Relaxed structures from a DFT study of the reaction O-SiH2(NEt2)* + H → O-SiH2(NEtCHMe)* + H2 (hydrogen abstraction by a radical; following O-H* + SiH2(NEt2)2 → O-SiH2(NEt2)* + HNEt2; the grafted Si is bonded to one O of the surface) on α-cristobalite SiO2(101) with 4.9 single silanols per nm²

They can include metastable forms, forms that only their symmetry keeps from distorting, and reference structures, such as a clean host or a free molecule. Many lattices were held, and may come from another functional. Learned potentials proposed many of the starting structures, and made any amorphous part.

A slab (4 C, 26 H, 1 N, 64 O and 33 Si atoms, net moment 1 μB), relaxed in r2SCAN+rVV10 with the first 40 atoms held:
128
Lattice="12.8567 0 0 -2.0524 12.6918 0 0 0 25" pbc="T T F"
H 7.08 2.814 6
H 3.353 5.987 6
H -0.375 9.16 6
H 8.755 12.333 6
H 1.73 0.184 6.474
H 10.859 3.357 6.474
H 7.132 6.53 6.474
H 3.405 9.703 6.474
O 5.86 1.102 7.332
O 2.133 4.275 7.332
O 11.262 7.448 7.332
O 7.535 10.621 7.332
Si 6.589 2.542 7.355
Si 2.862 5.715 7.355
Si -0.866 8.888 7.355
Si 8.264 12.061 7.355
Si 2.254 0.294 7.843
O 9.266 0.518 7.774
Si 11.383 3.467 7.843
O 5.539 3.691 7.774
Si 7.656 6.64 7.843
O 1.812 6.864 7.774
Si 3.929 9.813 7.843
O 10.942 10.037 7.774
O 0 2.816 7.898
O 9.129 5.989 7.898
O 5.402 9.162 7.898
O 1.675 12.335 7.898
Si 5.232 0.017 8.345
O 2.383 1.84 8.29
Si 1.505 3.19 8.345
O 11.512 5.013 8.29
Si 10.634 6.363 8.345
O 7.785 8.186 8.29
Si 6.907 9.536 8.345
O 4.058 11.358 8.29
O 7.806 2.577 8.414
O 4.078 5.75 8.414
O 0.351 8.923 8.414
O 9.48 12.096 8.414
Si 9.109 1.722 8.85
O 10.409 2.678 8.865
Si 5.377 4.891 8.854
O 6.68 5.848 8.866
Si 1.65 8.065 8.855
O 2.954 9.02 8.867
Si 10.78 11.238 8.854
O -0.773 12.193 8.867
O 5.256 0.654 9.826
O 1.531 3.836 9.822
O 10.661 7.013 9.82
O 6.898 10.164 9.834
O 5.184 4.301 10.346
O 8.939 1.15 10.35
O 1.45 7.495 10.355
O 10.575 10.67 10.353
O 0.073 2.169 11.228
O 9.153 5.38 11.213
O 1.735 11.679 11.235
Si 4.574 0.405 11.261
Si 0.853 3.59 11.258
Si 9.968 6.781 11.252
O 5.447 8.54 11.312
Si 6.241 9.951 11.292
O 3.551 1.614 11.583
O -0.172 4.793 11.586
O 8.967 8.004 11.578
O 5.243 11.18 11.624
Si 9.405 1.399 11.882
Si 5.65 4.522 11.883
Si 1.917 7.691 11.896
Si 11.052 10.878 11.888
O 7.125 3.916 12.139
O 3.383 7.07 12.139
O -0.334 10.26 12.117
O 10.866 0.783 12.174
O 9.527 2.972 12.228
O 5.764 6.089 12.239
O 2.037 9.257 12.283
O -1.675 12.444 12.265
O 5.723 0.431 12.4
Si 12.421 1.141 12.383
O 2.01 3.608 12.391
Si 8.665 4.332 12.355
O 11.119 6.772 12.389
Si 4.924 7.46 12.413
O 7.42 9.981 12.4
Si 1.21 10.639 12.369
Si 3.329 2.734 12.735
Si -0.415 5.908 12.74
Si 8.733 9.104 12.748
O 8.33 0.647 12.823
O 4.602 3.727 12.831
O 0.853 6.909 12.835
O 10.004 10.103 12.845
Si 5.028 12.315 12.761
O -0.173 1.835 13.836
O 8.896 5.023 13.817
O 1.418 11.342 13.83
O 5.097 8.056 13.909
H 0.746 1.806 14.147
O 2.981 1.994 14.148
O -0.771 5.17 14.149
H 9.803 4.977 14.156
H 5.999 8.209 14.22
O 8.401 8.357 14.154
O 4.797 11.635 14.205
H 3.321 1.098 14.267
H -0.417 4.283 14.289
H 8.712 7.451 14.264
H 2.268 11.17 14.254
H 6.225 1.829 14.735
H 9.876 2.577 14.929
H 7.537 2.956 15.091
C 6.719 2.386 15.536
H 6.683 10.665 15.616
Si 5.54 11.598 15.684
H 8.121 12.661 15.739
C 10.013 2.173 15.949
H 5.994 3.096 15.942
C 9.534 0.776 16.084
N 8.176 0.439 16.181
H 11.084 2.212 16.157
C 7.213 1.449 16.633
H 9.512 2.866 16.631
H 4.474 11.161 16.61
H 6.359 0.917 17.068
H 7.664 2.02 17.453

A slab (4 C, 26 H, 1 N, 64 O and 33 Si atoms, net moment 1 μB), relaxed in r2SCAN+rVV10 with the first 40 atoms held:
128
Lattice="12.8567 0 0 -2.0524 12.6918 0 0 0 25" pbc="T T F"
H 7.08 2.814 6
H 3.353 5.987 6
H -0.375 9.16 6
H 8.755 12.333 6
H 1.73 0.184 6.474
H 10.859 3.357 6.474
H 7.132 6.53 6.474
H 3.405 9.703 6.474
O 5.86 1.102 7.332
O 2.133 4.275 7.332
O 11.262 7.448 7.332
O 7.535 10.621 7.332
Si 6.589 2.542 7.355
Si 2.862 5.715 7.355
Si -0.866 8.888 7.355
Si 8.264 12.061 7.355
Si 2.254 0.294 7.843
O 9.266 0.518 7.774
Si 11.383 3.467 7.843
O 5.539 3.691 7.774
Si 7.656 6.64 7.843
O 1.812 6.864 7.774
Si 3.929 9.813 7.843
O 10.942 10.037 7.774
O 0 2.816 7.898
O 9.129 5.989 7.898
O 5.402 9.162 7.898
O 1.675 12.335 7.898
Si 5.232 0.017 8.345
O 2.383 1.84 8.29
Si 1.505 3.19 8.345
O 11.512 5.013 8.29
Si 10.634 6.363 8.345
O 7.785 8.186 8.29
Si 6.907 9.536 8.345
O 4.058 11.358 8.29
O 7.806 2.577 8.414
O 4.078 5.75 8.414
O 0.351 8.923 8.414
O 9.48 12.096 8.414
Si 9.109 1.723 8.846
O 10.41 2.679 8.865
Si 5.378 4.891 8.855
O 6.68 5.849 8.865
Si 1.649 8.065 8.853
O 2.954 9.019 8.867
Si 10.78 11.238 8.852
O -0.774 12.193 8.867
O 5.257 0.639 9.835
O 1.525 3.832 9.824
O 10.666 7.013 9.818
O 6.893 10.16 9.839
O 8.936 1.149 10.341
O 5.194 4.302 10.349
O 1.436 7.489 10.348
O 10.57 10.667 10.349
O 0.084 2.151 11.236
O 9.169 5.358 11.203
Si 9.971 6.766 11.246
O 1.733 11.66 11.237
Si 4.576 0.383 11.272
Si 0.855 3.577 11.264
O 5.461 8.516 11.312
Si 6.245 9.933 11.302
O 3.554 1.593 11.596
O -0.177 4.773 11.599
O 8.957 7.977 11.569
O 5.243 11.147 11.665
Si 9.406 1.393 11.87
Si 5.66 4.51 11.888
Si 1.918 7.675 11.883
Si 11.055 10.858 11.883
O 10.865 0.76 12.143
O 7.138 3.909 12.144
O 3.382 7.042 12.098
O -0.333 10.235 12.102
O 9.544 2.961 12.23
O 5.768 6.075 12.258
O 2.043 9.237 12.279
O -1.68 12.421 12.279
O 5.712 0.389 12.424
Si 12.416 1.12 12.38
O 2.016 3.6 12.39
Si 8.681 4.32 12.356
O 11.122 6.767 12.384
Si 4.915 7.44 12.405
O 7.427 9.954 12.411
Si 1.209 10.615 12.367
Si 3.332 2.722 12.741
Si -0.414 5.903 12.739
Si 8.741 9.072 12.745
O 8.319 0.651 12.796
O 4.612 3.706 12.827
O 0.86 6.894 12.83
O 10.014 10.068 12.836
Si 5.035 12.301 12.787
O -0.21 1.806 13.844
O 8.924 5.022 13.811
O 1.393 11.305 13.835
O 5.028 8.045 13.902
H 9.842 4.997 14.127
H 0.703 1.777 14.17
O 2.961 2.004 14.157
O -0.783 5.187 14.156
H 8.694 7.395 14.233
O 8.437 8.323 14.156
H 3.362 1.146 14.34
H -0.371 4.336 14.345
H 5.906 8.236 14.252
H 2.239 11.147 14.272
O 4.858 11.674 14.26
H 8.744 12.037 14.312
H 7.345 1.797 15.218
H 10.275 1.543 15.294
H 8.197 10.648 15.251
C 8.43 11.715 15.313
C 9.352 1.129 15.685
Si 5.708 11.573 15.684
N 7.196 12.431 15.673
H 8.434 3.036 15.839
C 8.168 1.981 15.933
H 6.041 10.153 15.912
H 10.44 11.356 15.981
C 9.562 11.92 16.306
H 11.894 0.281 16.378
H 4.782 12.098 16.707
H 7.744 1.832 16.935
H 9.273 11.571 17.301

A slab (4 C, 26 H, 1 N, 64 O and 33 Si atoms, net moment 1 μB), relaxed in r2SCAN+rVV10 with the first 40 atoms held:
128
Lattice="12.8567 0 0 -2.0524 12.6918 0 0 0 25" pbc="T T F"
H 7.08 2.814 6
H 3.353 5.987 6
H -0.375 9.16 6
H 8.755 12.333 6
H 1.73 0.184 6.474
H 10.859 3.357 6.474
H 7.132 6.53 6.474
H 3.405 9.703 6.474
O 5.86 1.102 7.332
O 2.133 4.275 7.332
O 11.262 7.448 7.332
O 7.535 10.621 7.332
Si 6.589 2.542 7.355
Si 2.862 5.715 7.355
Si -0.866 8.888 7.355
Si 8.264 12.061 7.355
Si 2.254 0.294 7.843
O 9.266 0.518 7.774
Si 11.383 3.467 7.843
O 5.539 3.691 7.774
Si 7.656 6.64 7.843
O 1.812 6.864 7.774
Si 3.929 9.813 7.843
O 10.942 10.037 7.774
O 0 2.816 7.898
O 9.129 5.989 7.898
O 5.402 9.162 7.898
O 1.675 12.335 7.898
Si 5.232 0.017 8.345
O 2.383 1.84 8.29
Si 1.505 3.19 8.345
O 11.512 5.013 8.29
Si 10.634 6.363 8.345
O 7.785 8.186 8.29
Si 6.907 9.536 8.345
O 4.058 11.358 8.29
O 7.806 2.577 8.414
O 4.078 5.75 8.414
O 0.351 8.923 8.414
O 9.48 12.096 8.414
Si 9.108 1.721 8.849
O 10.409 2.677 8.865
Si 5.377 4.889 8.854
O 6.679 5.847 8.867
Si 1.652 8.068 8.858
O 2.956 9.02 8.866
Si 10.777 11.238 8.852
O -0.773 12.19 8.868
O 5.272 0.651 9.824
O 1.536 3.833 9.823
O 10.667 7.006 9.822
O 6.891 10.168 9.834
O 8.93 1.15 10.349
O 5.182 4.284 10.341
O 10.537 10.671 10.344
O 1.463 7.526 10.372
O 0.096 2.146 11.226
O 9.171 5.352 11.206
O 1.765 11.66 11.221
Si 4.593 0.39 11.258
Si 0.87 3.571 11.264
Si 9.979 6.756 11.253
O 5.473 8.518 11.311
Si 6.258 9.936 11.3
O 3.556 1.591 11.568
O -0.155 4.772 11.6
O 8.97 7.969 11.585
O 5.252 11.144 11.676
Si 9.413 1.386 11.877
Si 5.651 4.492 11.878
Si 1.92 7.716 11.918
Si 11.054 10.854 11.868
O -0.329 10.225 12.016
O 10.876 0.762 12.14
O 7.133 3.899 12.127
O 9.538 2.954 12.243
O 5.753 6.059 12.231
O 3.387 7.099 12.169
O -1.67 12.415 12.27
O 5.745 0.432 12.394
Si 12.429 1.116 12.372
O 2.028 3.585 12.395
Si 8.672 4.312 12.354
O 11.129 6.748 12.392
Si 4.943 7.444 12.412
O 2.023 9.272 12.357
O 7.449 9.965 12.393
Si 1.187 10.659 12.367
Si 3.339 2.695 12.735
Si -0.399 5.895 12.745
Si 8.751 9.079 12.748
O 8.346 0.633 12.828
O 4.613 3.69 12.831
O 0.859 6.907 12.84
O 10.033 10.062 12.844
Si 5.039 12.309 12.777
O -0.188 1.815 13.828
O 8.894 5.014 13.812
O 1.291 11.461 13.772
O 5.168 8.025 13.91
O 3.001 1.922 14.131
H 3.24 0.982 14.155
H 0.724 1.776 14.155
H 9.8 4.973 14.151
O -0.738 5.163 14.162
H 6.085 8.178 14.179
O 8.402 8.335 14.155
O 4.836 11.664 14.245
H -0.404 4.265 14.281
H 8.703 7.424 14.257
H 1.823 11.133 14.544
H 1.733 8.738 14.829
H 5.533 0.734 15.521
H 4.04 9.36 15.467
Si 4.121 12.098 15.649
C 2.076 8.604 15.856
H 2.408 7.568 15.961
N 2.84 10.97 16.036
C 3.225 9.548 16.17
H 1.223 8.762 16.519
H 5.153 12.091 16.71
H 1.536 12.463 16.775
C 1.936 11.48 17
H 3.612 9.358 17.18
H 1.568 9.853 18.382
C 1.814 10.92 18.37
H 1.027 11.446 18.913
H 2.743 11.031 18.951

A slab (4 C, 26 H, 1 N, 64 O and 33 Si atoms, net moment 1 μB), relaxed in r2SCAN+rVV10 with the first 40 atoms held:
128
Lattice="12.8567 0 0 -2.0524 12.6918 0 0 0 25" pbc="T T F"
H 7.08 2.814 6
H 3.353 5.987 6
H -0.375 9.16 6
H 8.755 12.333 6
H 1.73 0.184 6.474
H 10.859 3.357 6.474
H 7.132 6.53 6.474
H 3.405 9.703 6.474
O 5.86 1.102 7.332
O 2.133 4.275 7.332
O 11.262 7.448 7.332
O 7.535 10.621 7.332
Si 6.589 2.542 7.355
Si 2.862 5.715 7.355
Si -0.866 8.888 7.355
Si 8.264 12.061 7.355
Si 2.254 0.294 7.843
O 9.266 0.518 7.774
Si 11.383 3.467 7.843
O 5.539 3.691 7.774
Si 7.656 6.64 7.843
O 1.812 6.864 7.774
Si 3.929 9.813 7.843
O 10.942 10.037 7.774
O 0 2.816 7.898
O 9.129 5.989 7.898
O 5.402 9.162 7.898
O 1.675 12.335 7.898
Si 5.232 0.017 8.345
O 2.383 1.84 8.29
Si 1.505 3.19 8.345
O 11.512 5.013 8.29
Si 10.634 6.363 8.345
O 7.785 8.186 8.29
Si 6.907 9.536 8.345
O 4.058 11.358 8.29
O 7.806 2.577 8.414
O 4.078 5.75 8.414
O 0.351 8.923 8.414
O 9.48 12.096 8.414
Si 9.107 1.721 8.85
O 10.409 2.677 8.865
Si 5.377 4.889 8.854
O 6.679 5.847 8.867
Si 1.652 8.068 8.861
O 2.957 9.02 8.865
Si 10.776 11.238 8.851
O -0.773 12.189 8.868
O 5.281 0.652 9.825
O 1.533 3.829 9.826
O 10.666 7.007 9.822
O 6.903 10.165 9.832
O 5.179 4.282 10.339
O 10.526 10.672 10.342
O 8.928 1.153 10.351
O 1.468 7.538 10.38
O 0.08 2.151 11.229
O 9.167 5.354 11.207
O 1.758 11.654 11.19
Si 4.59 0.382 11.253
Si 0.865 3.57 11.266
Si 9.975 6.758 11.252
O 5.466 8.525 11.306
Si 6.256 9.94 11.292
O 3.555 1.585 11.559
O -0.152 4.778 11.604
O 8.966 7.972 11.584
O 5.255 11.161 11.636
Si 9.4 1.389 11.882
Si 5.643 4.493 11.877
Si 1.915 7.733 11.929
Si 11.039 10.858 11.865
O -0.342 10.231 12.008
O 7.126 3.905 12.131
O 10.862 0.764 12.153
O 9.529 2.958 12.249
O 5.74 6.062 12.225
O 3.383 7.12 12.189
Si 1.172 10.673 12.349
O -1.683 12.419 12.268
O 5.725 0.404 12.408
Si 12.416 1.119 12.376
O 2.022 3.571 12.398
Si 8.665 4.318 12.355
O 11.125 6.75 12.391
Si 4.944 7.454 12.414
O 2.01 9.289 12.372
O 7.439 9.966 12.394
Si 3.338 2.684 12.732
Si -0.4 5.901 12.746
Si 8.742 9.08 12.747
O 8.326 0.641 12.827
O 4.605 3.688 12.828
O 0.854 6.917 12.844
O 10.023 10.065 12.845
Si 5.035 12.296 12.767
O 1.252 11.502 13.743
O -0.196 1.814 13.833
O 8.888 5.025 13.812
O 5.191 8.033 13.908
H 3.197 0.941 14.103
O 3.019 1.896 14.124
H 0.719 1.783 14.153
H 9.793 4.981 14.153
O -0.739 5.172 14.165
H 6.109 8.178 14.179
O 8.396 8.334 14.153
O 4.87 11.591 14.205
H -0.405 4.275 14.287
H 8.691 7.42 14.251
H 1.9 11.243 14.451
H 0.798 9.048 15.157
H 3.665 9.08 15.235
H 1.768 7.659 15.64
Si 4.363 11.697 15.748
C 2.823 9.484 15.786
C 1.563 8.705 15.874
N 2.821 10.895 15.92
H 6.177 0.412 16.14
H 5.401 11.047 16.576
H 0.851 11.086 16.61
H 1.811 12.556 16.685
H 1.096 8.738 16.866
C 1.842 11.476 16.863
C 2.173 11.189 18.32
H 2.259 10.114 18.493
H 3.123 11.652 18.604
H 1.394 11.585 18.976
